Relaxed structures from a DFT study of the reaction GeH2* → Ge* + H2(g) (elimination from an adsorbed fragment; the group's H leaves with one of its own H atoms) bridging neighbouring atoms of two dimers in one row (Ge and Ge) on otherwise clean Si(001)-2×1, with its top layer of Ge

They can include metastable forms and reference structures, such as a clean host or a free molecule. Learned potentials proposed many of the starting structures, and made any amorphous part.

A slab (Ge17H32Si96), relaxed in r2SCAN+rVV10 with the first 64 atoms held:
145
Lattice="15.3748 0 0 0 15.3748 0 0 0 25" pbc="T T F"
H 1.922 0.789 6
H 5.766 0.789 6
H 9.609 0.789 6
H 13.453 0.789 6
H 1.922 3.055 6
H 5.766 3.055 6
H 9.609 3.055 6
H 13.453 3.055 6
H 1.922 4.633 6
H 5.766 4.633 6
H 9.609 4.633 6
H 13.453 4.633 6
H 1.922 6.899 6
H 5.766 6.899 6
H 9.609 6.899 6
H 13.453 6.899 6
H 1.922 8.476 6
H 5.766 8.476 6
H 9.609 8.476 6
H 13.453 8.476 6
H 1.922 10.742 6
H 5.766 10.742 6
H 9.609 10.742 6
H 13.453 10.742 6
H 1.922 12.32 6
H 5.766 12.32 6
H 9.609 12.32 6
H 13.453 12.32 6
H 1.922 14.586 6
H 5.766 14.586 6
H 9.609 14.586 6
H 13.453 14.586 6
Si 1.922 1.922 6.968
Si 5.766 1.922 6.968
Si 9.609 1.922 6.968
Si 13.453 1.922 6.968
Si 1.922 5.766 6.968
Si 5.766 5.766 6.968
Si 9.609 5.766 6.968
Si 13.453 5.766 6.968
Si 1.922 9.609 6.968
Si 5.766 9.609 6.968
Si 9.609 9.609 6.968
Si 13.453 9.609 6.968
Si 1.922 13.453 6.968
Si 5.766 13.453 6.968
Si 9.609 13.453 6.968
Si 13.453 13.453 6.968
Si 0 1.922 8.327
Si 3.844 1.922 8.327
Si 7.687 1.922 8.327
Si 11.531 1.922 8.327
Si 0 5.766 8.327
Si 3.844 5.766 8.327
Si 7.687 5.766 8.327
Si 11.531 5.766 8.327
Si 0 9.609 8.327
Si 3.844 9.609 8.327
Si 7.687 9.609 8.327
Si 11.531 9.609 8.327
Si 0 13.453 8.327
Si 3.844 13.453 8.327
Si 7.687 13.453 8.327
Si 11.531 13.453 8.327
Si 7.643 -0.001 9.693
Si 11.536 0 9.693
Si 15.326 0.001 9.684
Si 3.895 3.844 9.687
Si 7.673 3.847 9.688
Si 11.572 3.849 9.694
Si 15.359 3.843 9.683
Si 3.84 7.678 9.666
Si 7.645 7.687 9.68
Si 11.547 7.685 9.681
Si 15.325 7.685 9.68
Si 3.888 11.538 9.673
Si 7.681 11.53 9.683
Si 11.586 11.532 9.685
Si 15.367 11.534 9.678
Si 3.869 15.37 9.694
Si 1.942 3.842 10.963
Si 9.62 3.858 10.988
Si 1.896 7.687 10.963
Si 9.594 7.71 10.969
Si 1.947 11.536 10.96
Si 9.64 11.556 10.971
Si 1.902 15.373 10.964
Si 9.582 15.364 10.992
Si 13.429 0.005 11.117
Si 5.792 3.833 11.126
Si 13.475 3.842 11.12
Si 5.725 7.659 11.073
Si 13.433 7.688 11.112
Si 13.489 11.545 11.109
Si 5.78 11.551 11.091
Si 5.756 15.351 11.141
Si 1.92 1.921 12.298
Si 9.604 1.929 12.316
Si 1.913 5.764 12.299
Si 9.584 5.803 12.324
Si 1.936 9.613 12.291
Si 9.672 9.631 12.301
Si 9.581 13.446 12.345
Si 1.927 13.452 12.306
Si 5.72 9.592 12.402
Si 5.766 1.909 12.523
Si 13.447 1.924 12.521
Si 5.74 5.766 12.512
Si 13.457 5.766 12.51
Si 13.492 9.618 12.488
Si 13.452 13.462 12.512
Si 5.801 13.427 12.558
Si 7.726 9.546 13.591
Si 0.072 1.794 13.791
Si 7.754 1.756 13.812
Si 3.765 2.037 13.791
Si 11.452 2.049 13.805
Si 3.756 5.624 13.794
Si 11.458 5.642 13.789
Si 0.072 5.898 13.799
Si 7.719 5.856 13.822
Si 0.096 9.49 13.78
Si 3.794 9.728 13.774
Si 11.525 9.805 13.781
Si 3.782 13.307 13.795
Si 11.46 13.326 13.791
Si 0.072 13.584 13.793
Si 7.794 13.448 13.877
Ge 0.931 3.843 14.605
Ge 8.618 3.802 14.638
Ge 2.922 7.687 14.594
Ge 10.738 7.742 14.588
Ge 0.948 11.539 14.603
Ge 2.912 15.356 14.603
Ge 10.585 15.367 14.612
Ge 8.534 11.453 15.071
Ge 8.322 7.757 15.222
Ge 0.529 0 15.404
Ge 3.314 3.831 15.408
Ge 11.007 3.853 15.413
Ge 0.537 7.701 15.401
Ge 3.344 11.509 15.401
Ge 11.064 11.542 15.418
Ge 8.212 15.329 15.413
Ge 6.933 9.792 15.942
